Relaxed structures from a DFT study of atomic Cl adsorbed on Pt(111), with a quarter layer of O in fcc hollows (2×2)

They can include metastable forms and reference structures, such as a clean host or a free molecule. Learned potentials proposed many of the starting structures, and made any amorphous part.

A slab (ClO4Pt64), relaxed in r2SCAN+rVV10 with the first 32 atoms held:
69
Lattice="11.1024 0 0 -5.5512 9.615 0 0 0 25" pbc="T T F"
Pt 0 1.603 5
Pt 2.776 1.603 5
Pt 5.551 1.603 5
Pt 8.327 1.603 5
Pt -1.388 4.006 5
Pt 1.388 4.006 5
Pt 4.163 4.006 5
Pt 6.939 4.006 5
Pt -2.776 6.41 5
Pt 0 6.41 5
Pt 2.776 6.41 5
Pt 5.551 6.41 5
Pt -4.163 8.814 5
Pt -1.388 8.814 5
Pt 1.388 8.814 5
Pt 4.163 8.814 5
Pt 1.388 0.801 7.266
Pt 4.163 0.801 7.266
Pt 6.939 0.801 7.266
Pt 9.715 0.801 7.266
Pt 0 3.205 7.266
Pt 2.776 3.205 7.266
Pt 5.551 3.205 7.266
Pt 8.327 3.205 7.266
Pt -1.388 5.609 7.266
Pt 1.388 5.609 7.266
Pt 4.163 5.609 7.266
Pt 6.939 5.609 7.266
Pt -2.776 8.012 7.266
Pt 0 8.012 7.266
Pt 2.776 8.012 7.266
Pt 5.551 8.012 7.266
Pt -1.349 2.377 9.494
Pt 4.202 2.374 9.493
Pt -2.745 4.791 9.504
Pt 0.042 4.786 9.499
Pt 2.806 4.789 9.508
Pt 5.595 4.789 9.493
Pt -4.124 7.199 9.519
Pt 1.427 7.185 9.499
Pt -5.51 9.591 9.529
Pt -2.746 9.586 9.519
Pt 0.029 9.597 9.503
Pt 2.818 9.594 9.494
Pt 1.429 2.382 9.614
Pt 6.98 2.38 9.609
Pt -1.344 7.186 9.614
Pt 4.203 7.186 9.614
Pt -1.326 3.974 11.737
Pt 4.222 3.972 11.732
Pt 1.446 8.776 11.737
Pt 2.789 1.613 11.842
Pt 8.327 1.602 11.844
Pt 5.548 6.392 11.842
Pt -4.108 8.781 11.824
Pt 0.095 1.618 11.859
Pt 5.662 1.605 11.861
Pt 1.439 3.918 11.867
Pt 6.991 3.909 11.861
Pt -2.665 6.395 11.857
Pt 0.006 6.406 11.851
Pt 2.877 6.409 11.867
Pt -1.32 8.725 11.857
Pt 4.197 8.723 11.859
O 4.229 0.774 12.985
O 9.761 0.774 12.984
O 1.444 5.576 13.001
O 6.995 5.564 12.985
Cl -4.1 8.777 14.114

A slab (ClO4Pt64), relaxed in r2SCAN+rVV10 with the first 32 atoms held:
69
Lattice="11.1024 0 0 -5.5512 9.615 0 0 0 25" pbc="T T F"
Pt 0 1.603 5
Pt 2.776 1.603 5
Pt 5.551 1.603 5
Pt 8.327 1.603 5
Pt -1.388 4.006 5
Pt 1.388 4.006 5
Pt 4.163 4.006 5
Pt 6.939 4.006 5
Pt -2.776 6.41 5
Pt 0 6.41 5
Pt 2.776 6.41 5
Pt 5.551 6.41 5
Pt -4.163 8.814 5
Pt -1.388 8.814 5
Pt 1.388 8.814 5
Pt 4.163 8.814 5
Pt 1.388 0.801 7.266
Pt 4.163 0.801 7.266
Pt 6.939 0.801 7.266
Pt 9.715 0.801 7.266
Pt 0 3.205 7.266
Pt 2.776 3.205 7.266
Pt 5.551 3.205 7.266
Pt 8.327 3.205 7.266
Pt -1.388 5.609 7.266
Pt 1.388 5.609 7.266
Pt 4.163 5.609 7.266
Pt 6.939 5.609 7.266
Pt -2.776 8.012 7.266
Pt 0 8.012 7.266
Pt 2.776 8.012 7.266
Pt 5.551 8.012 7.266
Pt -1.349 2.393 9.519
Pt 4.202 2.379 9.499
Pt -2.735 4.785 9.53
Pt 0.029 4.78 9.519
Pt 2.804 4.791 9.504
Pt 5.593 4.788 9.494
Pt -4.125 7.185 9.494
Pt 1.425 7.183 9.493
Pt -5.522 9.6 9.504
Pt -2.735 9.595 9.499
Pt 0.03 9.598 9.508
Pt 2.819 9.598 9.493
Pt 1.431 2.38 9.613
Pt 6.978 2.38 9.614
Pt -1.347 7.191 9.615
Pt 4.204 7.189 9.609
Pt 4.221 3.971 11.737
Pt -4.103 8.784 11.737
Pt 1.446 8.781 11.732
Pt 8.322 1.587 11.843
Pt -1.333 3.975 11.827
Pt 0.012 6.423 11.842
Pt 5.55 6.412 11.844
Pt 0.109 1.59 11.857
Pt 2.78 1.601 11.851
Pt 5.652 1.604 11.867
Pt 1.455 3.921 11.856
Pt 6.972 3.919 11.858
Pt -2.682 6.427 11.859
Pt 2.885 6.415 11.862
Pt -1.338 8.728 11.866
Pt 4.215 8.719 11.86
O 4.218 0.77 13
O 9.769 0.759 12.985
O 1.452 5.584 12.985
O 6.984 5.584 12.985
Cl -1.323 3.968 14.117

A slab (ClO4Pt64), relaxed in rev-vdW-DF2 with the first 32 atoms held:
69
Lattice="11.1835 0 0 -5.5917 9.6852 0 0 0 25.1825" pbc="T T F"
Pt 0 1.615 5.036
Pt 2.796 1.615 5.036
Pt 5.591 1.615 5.036
Pt 8.388 1.615 5.036
Pt -1.398 4.035 5.036
Pt 1.398 4.035 5.036
Pt 4.193 4.035 5.036
Pt 6.99 4.035 5.036
Pt -2.796 6.457 5.036
Pt 0 6.457 5.036
Pt 2.796 6.457 5.036
Pt 5.592 6.457 5.036
Pt -4.193 8.878 5.036
Pt -1.398 8.878 5.036
Pt 1.398 8.878 5.036
Pt 4.193 8.878 5.036
Pt 1.398 0.807 7.319
Pt 4.193 0.807 7.319
Pt 6.99 0.807 7.319
Pt 9.786 0.807 7.319
Pt 0 3.228 7.319
Pt 2.796 3.228 7.319
Pt 5.592 3.228 7.319
Pt 8.388 3.228 7.319
Pt -1.398 5.65 7.319
Pt 1.398 5.65 7.319
Pt 4.193 5.65 7.319
Pt 6.99 5.65 7.319
Pt -2.796 8.07 7.319
Pt 0 8.07 7.319
Pt 2.796 8.07 7.319
Pt 5.592 8.07 7.319
Pt -1.364 2.397 9.561
Pt 4.227 2.394 9.561
Pt -2.771 4.829 9.571
Pt 0.037 4.825 9.566
Pt 2.822 4.827 9.575
Pt 5.631 4.827 9.561
Pt 1.432 7.24 9.566
Pt -4.159 7.255 9.587
Pt -5.556 9.664 9.596
Pt -2.771 9.659 9.587
Pt 0.024 9.67 9.571
Pt 2.834 9.668 9.561
Pt 1.434 2.403 9.681
Pt 7.025 2.4 9.679
Pt -1.359 7.241 9.681
Pt 4.227 7.241 9.682
Pt -1.344 4.006 11.817
Pt 4.246 4.005 11.812
Pt 1.45 8.845 11.817
Pt 0.088 1.632 11.937
Pt 2.804 1.629 11.922
Pt 5.695 1.62 11.943
Pt 8.382 1.617 11.926
Pt 7.036 3.943 11.943
Pt 1.443 3.952 11.947
Pt -2.692 6.444 11.937
Pt 5.582 6.442 11.922
Pt 0.001 6.456 11.932
Pt 2.89 6.459 11.947
Pt -4.142 8.848 11.906
Pt -1.335 8.794 11.937
Pt 4.222 8.792 11.937
O 4.254 0.783 13.081
O 9.827 0.783 13.08
O 1.448 5.62 13.097
O 7.04 5.609 13.081
Cl -4.134 8.843 14.211

A slab (ClO4Pt64), relaxed in vdW-DF2 with the first 32 atoms held:
69
Lattice="11.6431 0 0 -5.8215 10.0832 0 0 0 26.2175" pbc="T T F"
Pt 0 1.681 5.243
Pt 2.911 1.681 5.243
Pt 5.821 1.681 5.243
Pt 8.732 1.681 5.243
Pt -1.456 4.201 5.243
Pt 1.456 4.201 5.243
Pt 4.366 4.201 5.243
Pt 7.277 4.201 5.243
Pt -2.911 6.722 5.243
Pt 0 6.722 5.243
Pt 2.911 6.722 5.243
Pt 5.821 6.722 5.243
Pt -4.366 9.243 5.243
Pt -1.456 9.243 5.243
Pt 1.456 9.243 5.243
Pt 4.366 9.243 5.243
Pt 1.456 0.84 7.62
Pt 4.366 0.84 7.62
Pt 7.277 0.84 7.62
Pt 10.188 0.84 7.62
Pt 0 3.361 7.62
Pt 2.911 3.361 7.62
Pt 5.821 3.361 7.62
Pt 8.732 3.361 7.62
Pt -1.456 5.882 7.62
Pt 1.456 5.882 7.62
Pt 4.366 5.882 7.62
Pt 7.277 5.882 7.62
Pt -2.911 8.402 7.62
Pt 0 8.402 7.62
Pt 2.911 8.402 7.62
Pt 5.821 8.402 7.62
Pt 4.401 2.485 9.949
Pt 5.87 5.029 9.949
Pt -1.415 2.488 9.951
Pt -2.885 5.029 9.963
Pt 0.044 5.023 9.957
Pt 2.94 5.024 9.968
Pt 1.493 7.534 9.957
Pt -4.326 7.559 9.99
Pt -5.776 10.057 10
Pt -2.888 10.05 9.99
Pt 0.023 10.066 9.963
Pt 2.959 10.065 9.951
Pt 1.497 2.5 10.069
Pt 7.319 2.496 10.066
Pt -1.409 7.535 10.071
Pt 4.405 7.536 10.069
Pt -1.386 4.161 12.293
Pt 4.436 4.16 12.287
Pt 1.525 9.202 12.293
Pt 2.9 1.714 12.441
Pt 8.702 1.698 12.448
Pt 5.786 6.714 12.441
Pt -4.295 9.201 12.423
Pt 0.133 1.715 12.457
Pt 5.972 1.698 12.464
Pt 1.515 4.075 12.471
Pt 7.337 4.062 12.464
Pt -2.755 6.712 12.458
Pt -0.019 6.732 12.46
Pt 3.049 6.733 12.471
Pt -1.37 9.112 12.458
Pt 4.403 9.11 12.457
O 4.439 0.81 13.505
O 10.24 0.81 13.503
O 1.519 5.845 13.534
O 7.339 5.833 13.506
Cl -4.296 9.202 14.795

A slab (ClO4Pt64), relaxed in RPBE with the first 32 atoms held:
69
Lattice="11.2922 0 0 -5.6461 9.7794 0 0 0 25.4275" pbc="T T F"
Pt 0 1.63 5.085
Pt 2.824 1.63 5.085
Pt 5.646 1.63 5.085
Pt 8.469 1.63 5.085
Pt -1.412 4.074 5.085
Pt 1.412 4.074 5.085
Pt 4.234 4.074 5.085
Pt 7.058 4.074 5.085
Pt -2.824 6.52 5.085
Pt 0 6.52 5.085
Pt 2.823 6.52 5.085
Pt 5.646 6.52 5.085
Pt -4.234 8.965 5.085
Pt -1.412 8.965 5.085
Pt 1.412 8.965 5.085
Pt 4.234 8.965 5.085
Pt 1.412 0.815 7.39
Pt 4.234 0.815 7.39
Pt 7.058 0.815 7.39
Pt 9.881 0.815 7.39
Pt 0 3.26 7.39
Pt 2.823 3.26 7.39
Pt 5.646 3.26 7.39
Pt 8.469 3.26 7.39
Pt -1.412 5.705 7.39
Pt 1.412 5.705 7.39
Pt 4.234 5.705 7.39
Pt 7.058 5.705 7.39
Pt -2.824 8.149 7.39
Pt 0 8.149 7.39
Pt 2.823 8.149 7.39
Pt 5.646 8.149 7.39
Pt -1.38 2.421 9.649
Pt 4.263 2.418 9.648
Pt 5.683 4.878 9.648
Pt 2.859 9.763 9.649
Pt -2.802 4.88 9.658
Pt 0.034 4.874 9.654
Pt 2.845 4.877 9.663
Pt -4.204 7.332 9.684
Pt 1.442 7.313 9.655
Pt -5.609 9.757 9.693
Pt -2.806 9.753 9.684
Pt 0.019 9.766 9.658
Pt 1.444 2.428 9.781
Pt 7.09 2.426 9.773
Pt -1.377 7.314 9.781
Pt 4.266 7.314 9.781
Pt -1.361 4.049 11.922
Pt 4.282 4.047 11.916
Pt 1.459 8.933 11.922
Pt 2.827 1.65 12.041
Pt 8.456 1.637 12.041
Pt 5.631 6.505 12.041
Pt 5.747 1.64 12.057
Pt 0.082 1.652 12.055
Pt 1.452 3.993 12.065
Pt 7.099 3.981 12.057
Pt -2.723 6.507 12.054
Pt -0.005 6.522 12.052
Pt 2.913 6.525 12.066
Pt -4.187 8.937 12.056
Pt -1.351 8.883 12.054
Pt 4.256 8.882 12.055
O 4.298 0.797 13.2
O 9.911 0.797 13.199
O 1.459 5.677 13.22
O 7.104 5.658 13.2
Cl -4.176 8.93 14.381

A slab (O4Pt64), relaxed in rev-vdW-DF2 with the first 32 atoms held:
68
Lattice="11.1835 0 0 -5.5917 9.6852 0 0 0 25.1825" pbc="T T F"
Pt 0 1.615 5.036
Pt 2.796 1.615 5.036
Pt 5.591 1.615 5.036
Pt 8.388 1.615 5.036
Pt -1.398 4.035 5.036
Pt 1.398 4.035 5.036
Pt 4.193 4.035 5.036
Pt 6.99 4.035 5.036
Pt -2.796 6.457 5.036
Pt 0 6.457 5.036
Pt 2.796 6.457 5.036
Pt 5.592 6.457 5.036
Pt -4.193 8.878 5.036
Pt -1.398 8.878 5.036
Pt 1.398 8.878 5.036
Pt 4.193 8.878 5.036
Pt 1.398 0.807 7.319
Pt 4.193 0.807 7.319
Pt 6.99 0.807 7.319
Pt 9.786 0.807 7.319
Pt 0 3.228 7.319
Pt 2.796 3.228 7.319
Pt 5.592 3.228 7.319
Pt 8.388 3.228 7.319
Pt -1.398 5.65 7.319
Pt 1.398 5.65 7.319
Pt 4.193 5.65 7.319
Pt 6.99 5.65 7.319
Pt -2.796 8.07 7.319
Pt 0 8.07 7.319
Pt 2.796 8.07 7.319
Pt 5.592 8.07 7.319
Pt -1.36 2.395 9.567
Pt 4.231 2.395 9.567
Pt -2.767 4.826 9.578
Pt 0.041 4.823 9.567
Pt 2.825 4.826 9.578
Pt 5.633 4.823 9.567
Pt -4.156 7.238 9.568
Pt 1.436 7.238 9.567
Pt -5.563 9.668 9.578
Pt -2.755 9.665 9.567
Pt 0.029 9.668 9.578
Pt 2.837 9.665 9.567
Pt 1.438 2.398 9.685
Pt 7.03 2.398 9.685
Pt -1.358 7.241 9.686
Pt 4.234 7.24 9.686
Pt -1.341 4.002 11.815
Pt 4.251 4.002 11.815
Pt -4.137 8.845 11.815
Pt 1.455 8.845 11.815
Pt 2.799 1.612 11.933
Pt 8.39 1.612 11.933
Pt 1.448 3.945 11.95
Pt 0.003 6.455 11.933
Pt 5.595 6.455 11.933
Pt 0.103 1.616 11.95
Pt 5.695 1.616 11.95
Pt 7.04 3.945 11.95
Pt -2.692 6.458 11.95
Pt 2.9 6.458 11.951
Pt -1.347 8.787 11.95
Pt 4.244 8.787 11.95
O 4.248 0.776 13.094
O 9.84 0.775 13.094
O 1.452 5.618 13.094
O 7.044 5.618 13.094

A slab (O4Pt64), relaxed in vdW-DF2 with the first 32 atoms held:
68
Lattice="11.6431 0 0 -5.8215 10.0832 0 0 0 26.2175" pbc="T T F"
Pt 0 1.681 5.243
Pt 2.911 1.681 5.243
Pt 5.821 1.681 5.243
Pt 8.732 1.681 5.243
Pt -1.456 4.201 5.243
Pt 1.456 4.201 5.243
Pt 4.366 4.201 5.243
Pt 7.277 4.201 5.243
Pt -2.911 6.722 5.243
Pt 0 6.722 5.243
Pt 2.911 6.722 5.243
Pt 5.821 6.722 5.243
Pt -4.366 9.243 5.243
Pt -1.456 9.243 5.243
Pt 1.456 9.243 5.243
Pt 4.366 9.243 5.243
Pt 1.456 0.84 7.62
Pt 4.366 0.84 7.62
Pt 7.277 0.84 7.62
Pt 10.188 0.84 7.62
Pt 0 3.361 7.62
Pt 2.911 3.361 7.62
Pt 5.821 3.361 7.62
Pt 8.732 3.361 7.62
Pt -1.456 5.882 7.62
Pt 1.456 5.882 7.62
Pt 4.366 5.882 7.62
Pt 7.277 5.882 7.62
Pt -2.911 8.402 7.62
Pt 0 8.402 7.62
Pt 2.911 8.402 7.62
Pt 5.821 8.402 7.62
Pt -1.412 2.488 9.959
Pt 4.409 2.488 9.959
Pt -2.879 5.023 9.973
Pt 0.049 5.02 9.959
Pt 2.942 5.023 9.973
Pt 5.871 5.02 9.959
Pt -4.323 7.53 9.959
Pt 1.499 7.53 9.959
Pt -5.79 10.065 9.973
Pt -2.861 10.062 9.959
Pt 0.031 10.065 9.973
Pt 2.96 10.062 9.959
Pt 1.503 2.493 10.075
Pt 7.325 2.493 10.075
Pt -1.407 7.535 10.075
Pt 4.414 7.535 10.075
Pt -1.381 4.158 12.29
Pt 4.441 4.158 12.29
Pt -4.292 9.2 12.29
Pt 1.53 9.199 12.29
Pt 0.153 1.692 12.477
Pt 2.892 1.691 12.46
Pt 5.974 1.692 12.477
Pt 8.713 1.691 12.46
Pt 1.522 4.063 12.477
Pt 7.343 4.063 12.477
Pt -2.758 6.734 12.477
Pt -0.019 6.733 12.46
Pt 3.064 6.734 12.478
Pt 5.803 6.733 12.46
Pt -1.389 9.104 12.477
Pt 4.432 9.104 12.477
O 4.434 0.801 13.525
O 10.255 0.801 13.525
O 1.523 5.842 13.526
O 7.345 5.842 13.526

A slab (O4Pt64), relaxed in RPBE with the first 32 atoms held:
68
Lattice="11.2922 0 0 -5.6461 9.7794 0 0 0 25.4275" pbc="T T F"
Pt 0 1.63 5.085
Pt 2.824 1.63 5.085
Pt 5.646 1.63 5.085
Pt 8.469 1.63 5.085
Pt -1.412 4.074 5.085
Pt 1.412 4.074 5.085
Pt 4.234 4.074 5.085
Pt 7.058 4.074 5.085
Pt -2.824 6.52 5.085
Pt 0 6.52 5.085
Pt 2.823 6.52 5.085
Pt 5.646 6.52 5.085
Pt -4.234 8.965 5.085
Pt -1.412 8.965 5.085
Pt 1.412 8.965 5.085
Pt 4.234 8.965 5.085
Pt 1.412 0.815 7.39
Pt 4.234 0.815 7.39
Pt 7.058 0.815 7.39
Pt 9.881 0.815 7.39
Pt 0 3.26 7.39
Pt 2.823 3.26 7.39
Pt 5.646 3.26 7.39
Pt 8.469 3.26 7.39
Pt -1.412 5.705 7.39
Pt 1.412 5.705 7.39
Pt 4.234 5.705 7.39
Pt 7.058 5.705 7.39
Pt -2.824 8.149 7.39
Pt 0 8.149 7.39
Pt 2.823 8.149 7.39
Pt 5.646 8.149 7.39
Pt -1.374 2.418 9.657
Pt 4.272 2.418 9.657
Pt -2.795 4.873 9.668
Pt 0.041 4.87 9.657
Pt 2.851 4.873 9.668
Pt 5.687 4.87 9.657
Pt -4.197 7.308 9.658
Pt 1.449 7.308 9.658
Pt -5.618 9.763 9.668
Pt -2.782 9.76 9.658
Pt 0.028 9.763 9.668
Pt 2.864 9.76 9.657
Pt 1.452 2.421 9.786
Pt 7.098 2.421 9.786
Pt -1.371 7.311 9.786
Pt 4.275 7.311 9.786
Pt -1.354 4.042 11.923
Pt 4.292 4.042 11.923
Pt -4.178 8.931 11.924
Pt 1.469 8.931 11.923
Pt 0.105 1.632 12.072
Pt 2.825 1.629 12.055
Pt 5.751 1.632 12.071
Pt 8.471 1.629 12.055
Pt 1.462 3.982 12.071
Pt 7.108 3.982 12.072
Pt -2.718 6.522 12.071
Pt 0.002 6.518 12.055
Pt 2.928 6.521 12.072
Pt 5.648 6.519 12.055
Pt -1.361 8.872 12.072
Pt 4.285 8.872 12.072
O 4.29 0.783 13.218
O 9.936 0.783 13.218
O 1.466 5.672 13.219
O 7.113 5.673 13.219
